Relaxed structures: P42/mnm CrO2(110) on Fm-3m Cu(110)

3 cells of CrO2(110) on 6 of Cu(110), with [1-10] along [1-1-1]; the film is strained by +0.0% and −0.8% in the plane and +0.4% along its normal. The learned potential PET-MAD placed the film on the substrate, for up to three pairs of terminations. DFT then relaxed up to 6 Å on each side of the interface, with the rest of the substrate held and the rest of the film rigid, and the same atoms of each slab alone.

The interface (24 Cr, 60 Cu and 48 O atoms), relaxed in r2SCAN+rVV10:
132
Lattice="5.0479 3.5694 0 -5.0479 7.1388 0 0 0 38.4" pbc="T T F"
Cu -1.258 1.783 6.997
Cu 1.266 1.783 6.997
Cu -3.782 5.352 6.997
Cu -1.258 5.352 6.997
Cu 1.266 5.352 6.997
Cu -1.258 8.921 6.997
Cu -2.52 3.568 8.132
Cu 0.004 3.568 8.132
Cu 2.528 3.568 8.132
Cu -5.044 7.137 8.132
Cu -2.52 7.137 8.132
Cu 0.004 7.137 8.132
Cu -1.257 1.785 9.43
Cu 1.267 1.785 9.43
Cu -3.781 5.354 9.43
Cu -1.257 5.354 9.43
Cu 1.267 5.354 9.43
Cu -1.257 8.924 9.43
Cu 0.001 0 10.665
Cu -2.523 3.569 10.665
Cu 0.001 3.569 10.665
Cu 2.525 3.569 10.665
Cu -2.523 7.139 10.665
Cu 0.001 7.139 10.665
Cu -1.262 1.785 11.903
Cu 1.262 1.785 11.903
Cu -3.786 5.354 11.903
Cu -1.262 5.354 11.903
Cu 1.262 5.354 11.903
Cu -1.262 8.924 11.903
Cu 0.001 3.577 13.163
Cu 2.522 3.576 13.159
Cu -2.529 7.13 13.163
Cu -0.002 7.138 13.166
Cu 2.521 7.14 13.167
Cu -0.003 10.701 13.161
Cu -1.261 1.793 14.398
Cu 1.258 1.783 14.379
Cu -1.266 5.353 14.402
Cu 1.261 5.364 14.417
Cu -1.272 8.916 14.397
Cu 1.253 8.913 14.419
Cu -2.535 3.586 15.692
Cu -0.008 3.585 15.665
Cu 2.505 3.575 15.658
Cu -2.529 7.12 15.664
Cu -0.004 7.123 15.69
Cu 0.003 10.702 15.664
Cu 1.251 1.783 16.875
Cu 3.773 5.351 16.874
Cu -1.267 8.926 16.87
Cu 1.238 5.35 16.966
Cu -3.783 5.36 16.971
Cu -1.272 5.351 16.987
Cu 0.047 0.09 18.139
Cu 0.016 3.503 18.129
Cu 2.456 3.482 18.119
Cu -2.56 7.208 18.122
Cu -2.437 3.571 18.158
Cu -0.11 7.135 18.154
O 3.76 3.574 19.481
O 2.046 5.96 19.483
O 0.413 8.325 19.49
O 1.354 3.671 20.546
O -0.588 2.305 20.611
O -3.951 7.038 20.571
O -2.008 8.402 20.593
O -2.269 4.668 20.682
O -0.33 6.049 20.672
Cr 2.913 4.788 20.769
Cr 1.225 7.142 20.789
Cr -0.464 9.493 20.771
Cr 1.224 1.786 20.879
Cr -0.457 4.177 20.916
Cr -2.142 6.536 20.92
O 3.743 3.568 21.977
O 2.063 5.94 21.998
O 0.381 8.333 21.998
O 1.232 1.79 22.658
O -0.445 4.171 22.683
O -2.141 6.549 22.682
O -1.139 1.895 23.892
Cr 0.389 2.975 23.941
Cr 3.752 3.572 23.892
O 1.916 4.054 23.897
O -2.822 4.276 23.894
Cr 2.069 5.95 23.904
O 0.231 6.437 23.896
O -4.507 6.659 23.897
Cr -2.981 7.74 23.945
Cr 0.387 8.333 23.904
O -1.452 8.817 23.897
Cr -1.295 5.357 23.951
O 1.228 1.788 25.135
O -0.455 4.168 25.135
O -2.137 6.548 25.135
O 3.752 3.573 25.794
O 2.069 5.953 25.794
O 0.387 8.332 25.794
Cr 1.228 1.788 27.029
O -0.61 2.274 27.029
O 1.383 3.683 27.029
Cr -0.455 4.168 27.029
O -2.292 4.653 27.029
Cr 2.911 4.763 27.029
O -0.3 6.062 27.029
Cr -2.137 6.548 27.029
O -3.975 7.033 27.029
Cr 1.228 7.143 27.029
O -1.982 8.442 27.029
Cr -0.455 9.522 27.029
O 3.752 3.573 28.264
O 2.069 5.953 28.264
O 0.387 8.332 28.264
O 1.228 1.788 28.923
O -0.455 4.168 28.923
O -2.137 6.548 28.923
O -1.141 1.898 30.158
Cr 0.387 2.978 30.158
Cr 3.752 3.573 30.158
O 1.914 4.058 30.158
O -2.824 4.278 30.158
Cr -1.296 5.358 30.158
Cr 2.069 5.953 30.158
O 0.232 6.438 30.158
O -4.506 6.657 30.158
Cr -2.978 7.737 30.158
Cr 0.387 8.332 30.158
O -1.451 8.818 30.158
O 1.228 1.788 31.393
O -0.455 4.168 31.393
O -2.137 6.548 31.393

The strained slab of P42/mnm CrO2(110) alone (24 Cr and 48 O atoms), relaxed in r2SCAN+rVV10:
72
Lattice="5.0479 3.5694 0 -5.0479 7.1388 0 0 0 25.6" pbc="T T F"
O 3.742 3.57 6.957
O 2.059 5.949 6.957
O 0.377 8.329 6.957
O -0.587 2.29 8.027
O 1.343 3.655 8.027
O -2.269 4.67 8.027
Cr 2.909 4.748 7.984
O -0.34 6.034 8.027
O -3.952 7.05 8.027
Cr 1.226 7.127 7.984
O -2.022 8.414 8.027
Cr -0.457 9.507 7.984
Cr 1.218 1.785 8.273
Cr -0.465 4.165 8.273
Cr -2.147 6.544 8.273
O 3.744 3.566 9.338
O 2.062 5.945 9.338
O 0.379 8.325 9.338
O 1.221 1.782 10.032
O -0.462 4.161 10.032
O -2.145 6.541 10.032
O -1.149 1.893 11.234
Cr 3.741 3.571 11.201
O 1.905 4.053 11.234
O -2.832 4.272 11.234
Cr 2.059 5.95 11.201
O 0.223 6.432 11.234
O -4.515 6.652 11.234
Cr 0.376 8.33 11.201
O -1.46 8.812 11.234
Cr 0.379 2.971 11.292
Cr -1.304 5.351 11.292
Cr -2.986 7.731 11.292
O 1.221 1.781 12.471
O -0.462 4.16 12.471
O -2.145 6.54 12.471
O 3.745 3.566 13.129
O 2.062 5.945 13.129
O 0.379 8.325 13.129
Cr 1.221 1.781 14.364
O -0.617 2.266 14.364
O 1.376 3.675 14.364
Cr -0.462 4.16 14.364
O -2.3 4.646 14.364
Cr 2.903 4.755 14.364
O -0.307 6.055 14.364
Cr -2.145 6.54 14.364
O -3.982 7.025 14.364
Cr 1.221 7.135 14.364
O -1.99 8.434 14.364
Cr -0.462 9.514 14.364
O 3.745 3.566 15.6
O 2.062 5.945 15.6
O 0.379 8.325 15.6
O 1.221 1.781 16.258
O -0.462 4.16 16.258
O -2.145 6.54 16.258
O -1.148 1.891 17.494
Cr 0.379 2.971 17.494
Cr 3.745 3.566 17.494
O 1.907 4.051 17.494
O -2.831 4.27 17.494
Cr -1.303 5.35 17.494
Cr 2.062 5.945 17.494
O 0.224 6.431 17.494
O -4.513 6.65 17.494
Cr -2.986 7.73 17.494
Cr 0.379 8.325 17.494
O -1.458 8.81 17.494
O 1.221 1.781 18.729
O -0.462 4.16 18.729
O -2.145 6.54 18.729
